Relaxed structures: Cmcm YGe(001) on Fm-3m MgO(100)

4 cells of YGe(001) on 10 of MgO(100), with [100] along [001]; the film is strained by −2.1% and −2.1% in the plane and +1.7% along its normal. The learned potential PET-MAD placed the film on the substrate, for up to three pairs of terminations. DFT then relaxed up to 6 Å on each side of the interface, with the rest of the substrate held and the rest of the film rigid, and the same atoms of each slab alone.

The interface (24 Ge, 90 Mg, 90 O and 24 Y atoms), relaxed in r2SCAN+rVV10:
228
Lattice="2.9591 2.9591 0 -14.7953 14.7953 0 0 0 43.2" pbc="T T F"
O 1.477 1.479 6.716
Mg -0.003 2.959 6.732
Mg 2.956 2.959 6.732
O -1.482 4.438 6.716
O 1.477 4.438 6.716
Mg -2.962 5.918 6.732
Mg -0.003 5.918 6.732
O -4.441 7.397 6.716
O -1.482 7.397 6.716
Mg -5.921 8.877 6.732
Mg -2.962 8.877 6.732
O -7.4 10.356 6.716
O -4.441 10.357 6.716
Mg -8.88 11.836 6.732
Mg -5.921 11.836 6.732
O -10.359 13.316 6.716
O -7.4 13.316 6.716
Mg -11.839 14.795 6.732
Mg -8.88 14.795 6.732
O -10.359 16.275 6.716
Mg 1.477 1.479 8.82
O -0.003 2.958 8.839
O 2.956 2.958 8.839
Mg -1.482 4.439 8.82
Mg 1.477 4.439 8.82
O -2.962 5.918 8.839
O -0.003 5.918 8.839
Mg -4.441 7.397 8.82
Mg -1.482 7.397 8.82
O -5.921 8.877 8.839
O -2.962 8.877 8.839
Mg -7.4 10.357 8.82
Mg -4.441 10.357 8.82
O -8.88 11.836 8.839
O -5.921 11.836 8.839
Mg -10.359 13.316 8.82
Mg -7.4 13.316 8.82
O -11.839 14.795 8.839
O -8.88 14.795 8.839
Mg -10.359 16.275 8.82
O 1.478 1.479 10.932
Mg -0.002 2.959 10.915
Mg 2.957 2.959 10.915
O -1.481 4.438 10.932
O 1.478 4.438 10.932
Mg -2.961 5.918 10.915
Mg -0.002 5.918 10.915
O -4.44 7.397 10.932
O -1.481 7.397 10.932
Mg -5.92 8.877 10.915
Mg -2.961 8.877 10.915
O -7.4 10.356 10.932
O -4.44 10.356 10.932
Mg -8.879 11.836 10.915
Mg -5.92 11.836 10.915
O -10.358 13.315 10.932
O -7.399 13.315 10.932
Mg -11.838 14.795 10.915
Mg -8.879 14.795 10.915
O -10.358 16.274 10.932
O 0 0 13.015
Mg -1.479 1.479 13.015
Mg 1.48 1.48 13.015
O -2.959 2.959 13.015
O 0 2.959 13.015
Mg -4.439 4.439 13.015
Mg -1.48 4.439 13.015
O -5.918 5.918 13.015
O -2.959 5.918 13.015
Mg -7.398 7.398 13.015
Mg -4.439 7.398 13.015
O -8.877 8.877 13.015
O -5.918 8.877 13.015
Mg -10.357 10.357 13.015
Mg -7.398 10.357 13.015
O -11.836 11.836 13.015
O -8.877 11.836 13.015
Mg -13.316 13.316 13.015
Mg -10.357 13.316 13.015
O -11.836 14.795 13.015
Mg 0 0 15.107
O -1.479 1.479 15.107
O 1.48 1.48 15.107
Mg -2.959 2.959 15.107
Mg 0 2.959 15.107
O -4.439 4.439 15.107
O -1.48 4.439 15.107
Mg -5.918 5.918 15.107
Mg -2.959 5.918 15.107
O -7.398 7.398 15.107
O -4.439 7.398 15.107
Mg -8.877 8.877 15.107
Mg -5.918 8.877 15.107
O -10.357 10.357 15.107
O -7.398 10.357 15.107
Mg -11.836 11.836 15.107
Mg -8.877 11.836 15.107
O -13.316 13.316 15.107
O -10.357 13.316 15.107
Mg -11.836 14.795 15.107
O 0 0 17.2
Mg -1.48 1.48 17.2
Mg 1.48 1.48 17.2
O -2.959 2.959 17.2
O 0 2.959 17.2
Mg -4.439 4.439 17.2
Mg -1.48 4.439 17.2
O -5.918 5.918 17.2
O -2.959 5.918 17.2
Mg -7.398 7.398 17.2
Mg -4.439 7.398 17.2
O -8.877 8.877 17.2
O -5.918 8.877 17.2
Mg -10.357 10.357 17.2
Mg -7.398 10.357 17.2
O -11.836 11.836 17.2
O -8.877 11.836 17.2
Mg -13.316 13.316 17.2
Mg -10.357 13.316 17.2
O -11.836 14.795 17.2
Mg 0.002 -0.001 19.295
O -1.483 1.484 19.294
O 1.479 1.481 19.303
Mg -2.96 2.961 19.294
Mg 0.001 2.959 19.3
O -4.437 4.438 19.297
O -1.479 4.439 19.295
Mg -5.915 5.915 19.293
Mg -2.956 5.916 19.297
O -7.397 7.398 19.295
O -4.44 7.4 19.292
Mg -8.881 8.881 19.308
Mg -5.922 8.882 19.291
O -10.359 10.359 19.303
O -7.393 10.352 19.301
Mg -11.842 11.843 19.314
Mg -8.879 11.838 19.298
O -13.317 13.318 19.311
O -10.364 13.323 19.31
Mg -11.838 14.798 19.315
Mg -1.499 1.5 21.385
Mg 1.471 1.489 21.409
O -2.962 2.964 21.424
O -0.02 2.98 21.402
Mg -4.429 4.43 21.404
Mg -1.476 4.436 21.383
O -5.936 5.936 21.378
O -2.934 5.894 21.387
Mg -7.4 7.402 21.358
Mg -4.439 7.398 21.373
O -8.851 8.852 21.424
O -5.919 8.88 21.432
Mg -7.382 10.341 21.43
O -8.877 11.835 21.357
O -11.859 11.86 21.433
Mg -13.318 13.32 21.436
Mg -10.374 13.334 21.429
Mg -7.394 13.311 21.397
O -14.791 14.792 21.369
O -11.845 14.806 21.458
Mg -0.064 0.064 23.364
O -1.485 1.486 23.392
O -4.444 7.402 23.358
Mg -8.86 11.816 23.351
O 1.464 1.496 23.54
O -4.416 4.417 23.458
Mg -3.011 5.971 23.497
Mg -2.896 8.813 23.495
O -7.387 10.348 23.484
O -10.325 13.285 23.521
O -7.42 13.335 23.477
Mg -2.941 2.946 23.575
Mg 0.015 2.945 23.65
Mg -5.895 8.857 23.556
Mg -11.835 11.836 23.591
Mg -8.921 8.922 23.731
O -13.397 13.402 23.696
Mg -11.838 14.801 23.662
O -1.518 4.482 23.845
O -7.321 7.325 23.971
Ge -1.653 1.676 26.317
Y -1.642 4.621 26.251
Y -6.97 6.993 26.325
Y -14.011 14.039 26.26
Ge -3.913 6.907 26.384
Ge -11.145 14.129 26.487
Ge -9.028 9.07 26.59
Y -9.027 12.028 26.605
Y 0.394 2.593 28.33
Ge -2.722 2.75 28.385
Y -4.806 4.838 28.384
Ge -4.946 7.933 28.416
Ge -12.341 15.331 28.376
Y -6.998 9.992 28.546
Ge -10.123 10.161 28.534
Y -12.175 12.206 28.517
Ge -1.474 1.505 30.423
Y -1.66 4.649 30.442
Y -14.245 14.276 30.441
Ge -3.69 6.682 30.453
Y -6.835 6.867 30.479
Ge -8.868 8.901 30.543
Y -9.069 12.062 30.513
Ge -11.105 14.096 30.513
Y 0.369 2.622 32.484
Ge -2.757 2.789 32.463
Y -4.809 4.841 32.484
Ge -4.977 7.968 32.463
Y -7.028 10.02 32.484
Ge -10.155 10.187 32.463
Y -12.207 12.239 32.484
Ge -12.374 15.365 32.463
Ge -1.498 1.532 34.528
Y -1.665 4.656 34.514
Ge -3.717 6.71 34.528
Y -6.844 6.875 34.514
Ge -8.895 8.93 34.528
Y -9.063 12.053 34.514
Ge -11.115 14.108 34.528
Y -14.241 14.273 34.514
Ge -2.61 2.638 36.546
Y 0.359 2.634 36.519
Y -4.819 4.853 36.519
Ge -4.829 7.816 36.546
Ge -10.008 10.035 36.546
Y -7.039 10.031 36.519
Y -12.217 12.251 36.519
Ge -12.227 15.214 36.546

The strained slab of Cmcm YGe(001) alone (24 Ge and 24 Y atoms), relaxed in r2SCAN+rVV10:
48
Lattice="2.9591 2.9591 0 -14.7953 14.7953 0 0 0 24" pbc="T T F"
Ge -1.635 1.684 6.914
Ge -3.854 6.862 6.914
Ge -9.033 9.082 6.914
Ge -11.252 14.26 6.914
Y -1.638 4.646 6.969
Y -6.816 6.866 6.969
Y -9.035 12.044 6.969
Y -14.214 14.264 6.969
Ge -2.706 2.756 8.948
Ge -4.926 7.934 8.948
Ge -10.104 10.154 8.948
Ge -12.323 15.332 8.948
Y 0.402 2.606 8.956
Y -4.776 4.826 8.956
Y -6.996 10.004 8.956
Y -12.174 12.223 8.956
Ge -1.45 1.5 11.004
Y -1.64 4.649 10.986
Ge -3.67 6.678 11.004
Y -6.818 6.868 10.986
Ge -8.848 8.897 11.004
Y -9.037 12.046 10.986
Ge -11.067 14.076 11.004
Y -14.216 14.265 10.986
Y 0.406 2.603 12.998
Ge -2.721 2.77 12.978
Y -4.772 4.822 12.998
Ge -4.94 7.949 12.978
Y -6.992 10.001 12.998
Ge -10.119 10.168 12.978
Y -12.17 12.22 12.998
Ge -12.338 15.346 12.978
Ge -1.461 1.513 15.042
Y -1.629 4.636 15.028
Ge -3.68 6.691 15.042
Y -6.807 6.856 15.028
Ge -8.859 8.91 15.042
Y -9.026 12.034 15.028
Ge -11.078 14.089 15.042
Y -14.205 14.253 15.028
Y 0.395 2.614 17.033
Y -4.783 4.834 17.033
Y -7.002 10.012 17.033
Y -12.181 12.231 17.033
Ge -2.574 2.619 17.061
Ge -4.793 7.797 17.061
Ge -9.971 10.016 17.061
Ge -12.19 15.195 17.061
